Relaxed structures: Fdd2 Sr3P4(110) on F-43m InP(100)

1 cell of Sr3P4(110) on 4 of InP(100), with [001] along [001]; the film is strained by +4.8% and +0.8% in the plane and −1.2% along its normal. The learned potential PET-MAD placed the film on the substrate, for up to three pairs of terminations. DFT then relaxed up to 6 Å on each side of the interface, with the rest of the substrate held and the rest of the film rigid, and the same atoms of each slab alone.

The interface (32 In, 64 P and 24 Sr atoms), relaxed in r2SCAN+rVV10:
120
Lattice="4.162 4.162 0 -8.3241 8.3241 0 0 0 60.48" pbc="T T F"
P 0.004 6.188 7.551
P -4.158 10.35 7.551
In -1.606 6.25 9.373
In 1.603 6.253 9.384
In -5.768 10.412 9.373
In -2.56 10.415 9.384
P -2.086 4.17 10.785
P 2.081 4.167 10.782
P -6.248 8.332 10.785
P -2.081 8.329 10.782
In -0.003 0.025 12.28
In -0.002 4.137 12.276
In -4.165 4.187 12.28
In -4.164 8.3 12.276
P 0 2.081 13.745
P -4.162 6.243 13.745
P 0 6.243 13.745
P -4.162 10.405 13.745
In -2.081 2.081 15.216
In 2.081 2.081 15.216
In -6.243 6.243 15.216
In -2.081 6.243 15.216
P -2.081 4.162 16.688
P 2.081 4.162 16.688
P -6.243 8.324 16.688
P -2.081 8.324 16.688
In 0 0 18.159
In -4.162 4.162 18.159
In 0 4.162 18.159
In -4.162 8.324 18.159
P 0 2.081 19.631
P -4.162 6.243 19.631
P 0 6.243 19.631
P -4.162 10.405 19.631
In -2.081 2.081 21.102
In 2.081 2.081 21.102
In -6.243 6.243 21.102
In -2.081 6.243 21.102
P -2.081 4.162 22.573
P 2.081 4.162 22.573
P -6.243 8.324 22.573
P -2.081 8.324 22.573
In 0 0 24.045
In -4.162 4.162 24.045
In 0 4.162 24.045
In -4.162 8.324 24.045
P 0 2.081 25.517
P -4.162 6.243 25.517
P 0 6.243 25.517
P -4.162 10.405 25.517
In 2.068 2.128 26.949
In -2.089 6.265 27.033
In 2.068 6.254 27.002
In -2.056 10.272 26.987
P -6.037 8.3 28.255
P -2.075 4.157 28.548
P 2.098 4.188 28.478
P -2.224 8.27 28.608
In -8.066 8.243 29.658
In -4.208 4.29 29.935
In -4.399 9.408 29.936
In 0.014 3.901 29.994
P -4.974 6.415 31.272
P 0.592 1.806 31.407
P 0.358 6.181 31.479
Sr -2.409 7.544 32.256
Sr 2.498 4.154 32.368
P -0.622 5.156 33.245
P -5.393 6.013 33.368
P -3.609 10.36 33.381
Sr -2.951 3.452 34.045
Sr -6.292 8.84 33.967
P -1.497 6.259 34.982
P -0.786 1.129 35.072
P -4.677 11.369 35.122
Sr 0.676 4.04 35.952
Sr -2.413 9.203 36.024
P -0.23 7.021 36.666
P -5.085 7.641 36.983
Sr -2.843 5.515 37.713
Sr 0.267 0.335 37.774
P 1.584 3.046 38.675
P -0.666 3.296 38.701
P -5.895 6.453 38.686
Sr 0.878 5.895 39.574
Sr -4.318 9.022 39.568
P -1.745 4.382 40.444
P -1.982 6.623 40.451
P -6.914 7.489 40.456
Sr 0.479 2.183 41.422
Sr -4.7 5.312 41.361
P -5.681 8.268 42.141
P 1.961 4.763 42.438
Sr -1.01 5.774 43.218
Sr -4.12 10.954 43.157
P 1.152 3.568 44.13
P -3.855 4.323 44.118
P -1.943 8.735 44.145
Sr -1.433 1.975 45.011
Sr -4.561 7.171 45.017
P 0.133 4.603 45.9
P -7.421 7.9 45.895
P -3.022 9.821 45.887
Sr 2.347 2.427 46.805
Sr -0.798 7.622 46.866
P 1.366 5.383 47.585
P -3.413 6.037 47.827
Sr -1.227 3.911 48.618
Sr -6.373 7.009 48.617
P -4.255 4.814 49.498
P 0.969 1.648 49.608
P -5.077 9.832 49.661
Sr 2.378 4.371 50.285
Sr -2.696 7.347 50.491
P -5.38 5.732 51.285
P -0.018 2.639 51.441
P -0.347 4.887 51.419
Sr -6.123 8.627 52.14
Sr -3.083 3.782 52.186
P -4.176 6.506 52.947

The strained slab of Fdd2 Sr3P4(110) alone (32 P and 24 Sr atoms), relaxed in r2SCAN+rVV10:
56
Lattice="4.162 4.162 0 -8.3241 8.3241 0 0 0 34.56" pbc="T T F"
P 0.278 6.227 6.623
Sr 2.358 4.279 7.416
Sr -2.461 7.307 7.367
P -5.513 5.875 8.148
P -3.591 10.359 8.14
P -0.534 5.026 8.264
Sr -3.073 3.527 9.092
Sr -6.04 8.606 9.281
P -0.575 1.137 9.882
P -4.597 11.35 9.963
P -1.43 6.125 10.064
Sr 0.743 4.025 10.946
Sr -2.321 9.158 10.951
P -0.209 6.989 11.761
P -5.027 7.599 12
Sr -2.79 5.449 12.703
Sr -8.004 8.592 12.765
P 1.637 2.979 13.665
P -0.613 3.229 13.692
P -5.842 6.387 13.676
Sr 0.931 5.828 14.564
Sr -4.265 8.955 14.558
P -1.692 4.316 15.434
P -1.929 6.557 15.442
P -6.861 7.422 15.447
Sr 0.532 2.116 16.412
Sr -4.647 5.245 16.352
P -5.628 8.202 17.131
P 2.014 4.696 17.429
Sr -4.066 10.888 18.147
Sr -0.957 5.707 18.208
P 1.205 3.501 19.12
P -3.802 4.256 19.109
P -1.89 8.668 19.135
Sr -1.38 1.908 20.002
Sr -4.508 7.105 20.008
P 0.186 4.537 20.89
P -7.367 7.834 20.885
P -2.968 9.754 20.878
Sr -5.924 10.684 21.795
Sr -0.745 7.555 21.856
P 1.419 5.316 22.575
P -3.36 5.97 22.817
Sr -1.174 3.844 23.609
Sr -6.32 6.943 23.608
P -4.202 4.747 24.488
P 1.022 1.582 24.599
P -5.024 9.765 24.651
Sr 2.431 4.304 25.276
Sr -2.642 7.28 25.481
P -5.327 5.665 26.275
P 0.035 2.573 26.431
P -0.294 4.82 26.409
Sr -6.07 8.561 27.13
Sr -3.03 3.715 27.176
P -4.123 6.44 27.937

The interface (32 In, 64 P and 24 Sr atoms), relaxed in r2SCAN+rVV10:
120
Lattice="4.162 4.162 0 -8.3241 8.3241 0 0 0 57.6" pbc="T T F"
In -0.001 0.005 6.643
In -4.163 4.167 6.643
P 0.001 2.387 6.85
P 0.001 5.946 6.848
P -4.161 6.549 6.85
P -4.161 10.108 6.848
In -2.08 6.242 8.403
In 2.078 6.243 8.404
In -6.242 10.404 8.403
In -2.084 10.405 8.404
P -2.088 4.161 9.891
P 2.088 4.16 9.891
P -6.25 8.323 9.891
P -2.074 8.322 9.891
In 0 0 11.355
In -4.162 4.162 11.355
In 0 4.162 11.355
In -4.162 8.324 11.355
P 0 2.081 12.826
P -4.162 6.243 12.826
P 0 6.243 12.826
P -4.162 10.405 12.826
In -2.081 2.081 14.298
In 2.081 2.081 14.298
In -6.243 6.243 14.298
In -2.081 6.243 14.298
P -2.081 4.162 15.769
P 2.081 4.162 15.769
P -6.243 8.324 15.769
P -2.081 8.324 15.769
In 0 0 17.241
In -4.162 4.162 17.241
In 0 4.162 17.241
In -4.162 8.324 17.241
P 0 2.081 18.712
P -4.162 6.243 18.712
P 0 6.243 18.712
P -4.162 10.405 18.712
In -2.081 2.081 20.184
In 2.081 2.081 20.184
In -6.243 6.243 20.184
In -2.081 6.243 20.184
P -2.081 4.162 21.655
P 2.081 4.162 21.655
P -6.243 8.324 21.655
P -2.081 8.324 21.655
In 0 0 23.127
In -4.162 4.162 23.127
In 0 4.162 23.127
In -4.162 8.324 23.127
P -0.03 2.095 24.606
P 0.087 6.214 24.604
P -4.121 6.255 24.58
P -4.223 10.409 24.597
In -2.002 6.219 26.032
In -2.092 10.37 25.974
In 2.02 2.209 26.114
In 2.126 6.154 26.192
P -6.589 8.351 27.402
P -2.304 4.143 27.532
P -1.792 8.339 27.512
P 2.27 4.123 27.91
In -4.199 8.15 27.909
In -0.111 4.362 28.651
Sr -3.954 4.155 30.028
P -4.03 7.096 30.132
Sr -6.602 9.288 30.231
P -0.777 5.308 31.062
P -0.551 3.088 31.247
P -5.691 6.438 31.408
Sr 1.972 4.848 32.202
Sr -3.291 8.318 32.519
P -5.506 10.398 32.949
P 0.562 2.187 33.004
P -4.707 5.425 33.148
Sr -1.701 4.498 33.916
Sr -6.828 7.657 34.003
P -3.843 6.578 34.875
P 0.923 5.943 35.002
Sr -1.212 8.197 35.748
Sr 1.932 2.982 35.81
P -0.274 5.145 36.721
P -7.843 8.461 36.71
P -3.431 10.373 36.737
Sr -1.867 2.559 37.603
Sr -4.995 7.755 37.609
P 0.761 4.125 38.492
P -4.266 4.896 38.487
P -2.345 9.295 38.479
Sr -1.415 6.34 39.397
Sr -4.545 11.518 39.457
P 1.541 5.358 40.176
P -6.127 8.838 40.474
Sr 0.065 2.758 41.192
Sr -5.116 5.868 41.253
P -2.155 4.934 42.18
P -2.405 7.184 42.154
P -7.321 8.03 42.165
Sr -4.753 9.607 43.047
Sr 0.444 6.479 43.052
P 1.173 3.619 43.93
P -1.068 3.856 43.922
P -6.286 7.011 43.935
Sr -0.139 0.901 44.84
Sr -3.268 6.079 44.901
P -5.506 8.244 45.62
P -0.69 7.627 45.862
Sr 0.282 4.666 46.653
Sr -2.816 9.812 46.654
P -1.914 6.784 47.533
P 3.245 3.684 47.644
P -1.058 1.8 47.696
Sr -6.518 9.255 48.321
Sr -3.542 4.182 48.526
P -0.995 5.659 49.32
P -6.003 6.531 49.454
P -4.088 11.021 49.476
Sr 1.9 4.917 50.175
Sr -2.946 7.957 50.221
P -0.221 6.863 50.982
